Relaxed surfaces of LaPd3S4 (Pm-3n)

Miller indices refer to the conventional cell with roughly a = 6.7 Å. A slab's termination, or an adsorbate's site, needn't be the most stable one. Unless it was free, the lattice is the bulk crystal's, which may come from another functional.

A (211) slab (8 La, 24 Pd and 32 S atoms), relaxed in RPBE:
64
Lattice="9.6927 0 0 0 11.8711 0 0 0 26.8322" pbc="T T F"
S 7.377 4.992 7.984
S 2.315 10.928 7.984
Pd 1.08 0.835 8.88
Pd 8.613 6.77 8.88
S 9.678 2.948 9.039
S 0.015 8.884 9.039
S 4.868 2.937 9.192
S 4.825 8.872 9.192
Pd 7.317 2.974 9.263
Pd 2.376 8.909 9.263
La 5.053 5.869 9.377
La 4.64 11.805 9.377
Pd 0.971 4.906 9.951
Pd 8.721 10.842 9.951
S 7.282 0.852 10.436
S 2.41 6.787 10.436
S 2.422 1.009 10.788
S 7.271 6.944 10.788
Pd 3.701 2.96 11.343
Pd 5.992 8.895 11.343
La 9.59 2.028 11.912
La 0.103 7.964 11.912
S 4.871 4.923 12.063
Pd 7.283 4.955 12.141
S 9.686 4.959 12.144
S 0.007 10.894 12.144
Pd 2.41 10.89 12.141
S 4.822 10.859 12.063
Pd 6.05 0.964 12.618
Pd 3.643 6.899 12.618
S 7.237 2.93 13.436
S 2.391 3.006 13.396
S 2.455 8.865 13.436
S 7.302 8.941 13.396
Pd 1.203 4.972 14.215
Pd 8.49 10.907 14.215
Pd 2.436 0.981 14.691
S 4.839 0.977 14.688
S 4.853 6.912 14.688
Pd 7.256 6.916 14.691
S 0.025 1.012 14.769
S 9.668 6.948 14.769
La 4.743 3.907 14.92
La 4.949 9.843 14.92
Pd 8.547 2.976 15.489
Pd 1.146 8.911 15.489
S 7.268 4.927 16.044
S 2.425 10.862 16.044
S 2.436 5.084 16.396
S 7.257 11.019 16.396
Pd 5.818 1.029 16.881
Pd 3.875 6.965 16.881
La 0.207 0.066 17.455
La 9.486 6.002 17.455
S 0.022 2.999 17.64
Pd 2.471 2.962 17.569
Pd 7.222 8.897 17.569
S 9.671 8.934 17.64
S 4.832 2.988 17.793
S 4.861 8.923 17.793
Pd 5.926 5.101 17.952
Pd 3.767 11.036 17.952
S 2.531 0.943 18.848
S 7.162 6.879 18.848

A (211) slab with O added as an adsorbate (8 La, 1 O, 24 Pd and 32 S atoms), relaxed in RPBE with the first 34 atoms held:
65
Lattice="9.6927 0 0 0 11.8711 0 0 0 26.8322" pbc="T T F"
S 7.377 4.992 6.734
S 2.315 10.928 6.734
Pd 1.08 0.835 7.63
Pd 8.613 6.77 7.63
S 9.678 2.948 7.789
S 0.015 8.884 7.789
S 4.868 2.937 7.942
S 4.825 8.872 7.942
Pd 7.317 2.974 8.013
Pd 2.376 8.909 8.013
La 5.053 5.869 8.127
La 4.64 11.805 8.127
Pd 0.971 4.906 8.701
Pd 8.721 10.842 8.701
S 7.282 0.852 9.186
S 2.41 6.787 9.186
S 2.422 1.009 9.538
S 7.271 6.944 9.538
Pd 3.701 2.96 10.093
Pd 5.992 8.895 10.093
La 9.59 2.028 10.662
La 0.103 7.964 10.662
S 4.871 4.923 10.813
S 4.822 10.859 10.813
Pd 7.283 4.955 10.891
S 9.686 4.959 10.894
S 0.007 10.894 10.894
Pd 2.41 10.89 10.891
Pd 6.05 0.964 11.368
Pd 3.643 6.899 11.368
S 2.391 3.006 12.146
S 7.302 8.941 12.146
S 7.237 2.93 12.186
S 2.455 8.865 12.186
Pd 1.206 4.975 12.956
Pd 8.487 10.906 12.959
Pd 2.434 0.985 13.447
S 4.839 0.975 13.439
S 4.854 6.909 13.431
Pd 7.262 6.916 13.441
S 0.019 1.011 13.516
S 9.668 6.948 13.522
La 4.762 3.906 13.676
La 4.947 9.84 13.66
Pd 8.537 2.967 14.242
Pd 1.143 8.908 14.236
S 7.282 4.946 14.822
S 2.425 10.861 14.791
S 2.426 5.065 15.137
S 7.245 11.009 15.136
Pd 5.822 1.033 15.627
Pd 3.825 6.967 15.612
La 0.194 0.042 16.198
Pd 2.462 2.935 16.306
La 9.539 5.956 16.27
Pd 7.226 8.873 16.34
S 0.016 2.957 16.379
S 9.662 8.926 16.376
S 4.82 2.992 16.533
S 4.844 8.896 16.535
Pd 5.87 5.167 16.713
Pd 3.751 11.016 16.712
S 2.526 0.926 17.588
S 6.95 6.971 17.719
O 8.36 6.378 18.232
